Relaxed crystal structures

Mn2Co (P-3m1), relaxed in r2SCAN:
{"group": "P-3m1", "cell": {"a": 4.123, "c": 2.539}, "sites": [["Co", "1a", 0, 0, 0], ["Mn", "2d", "1/3", "2/3", 0.3627]]}

Mn2Si (P-62m), relaxed in r2SCAN:
{"group": "P-62m", "cell": {"a": 6.424, "c": 3.28}, "sites": [["Mn", "3f", 0.2605, 0, 0], ["Mn", "3g", 0.6013, 0, 0.5], ["Si", "2c", "1/3", "2/3", 0], ["Si", "1b", 0, 0, 0.5]]}

Mn2Ge (P-62m), relaxed in r2SCAN:
{"group": "P-62m", "cell": {"a": 6.586, "c": 3.379}, "sites": [["Mn", "3f", 0.2623, 0, 0], ["Mn", "3g", 0.6016, 0, 0.5], ["Ge", "2c", "1/3", "2/3", 0], ["Ge", "1b", 0, 0, 0.5]]}

Mn2Ge (Pnma), relaxed in r2SCAN:
{"group": "Pnma", "cell": {"a": 6.097, "b": 3.826, "c": 7.709}, "sites": [["Mn", "4c", 0.0467, 0.25, 0.6912], ["Mn", "4c", 0.1467, 0.25, 0.0591], ["Ge", "4c", 0.7382, 0.25, 0.1249]]}

Mn2Sn (P31m), relaxed in r2SCAN:
{"group": "P31m", "cell": {"a": 7.695, "c": 3.149}, "sites": [["Mn", "3c", 0.3027, 0, 0], ["Mn", "3c", 0.6357, 0, 0.3865], ["Sn", "1a", 0, 0, 0.5142], ["Sn", "2b", "1/3", "2/3", 0.8299]]}

Mn2Ge (P4/nmm), relaxed in r2SCAN:
{"group": "P4/nmm", "origin": 1, "cell": {"a": 3.71, "c": 6.42}, "sites": [["Mn", "2a", 0, 0, 0], ["Mn", "2c", 0, 0.5, 0.3395], ["Ge", "2c", 0, 0.5, 0.7372]]}
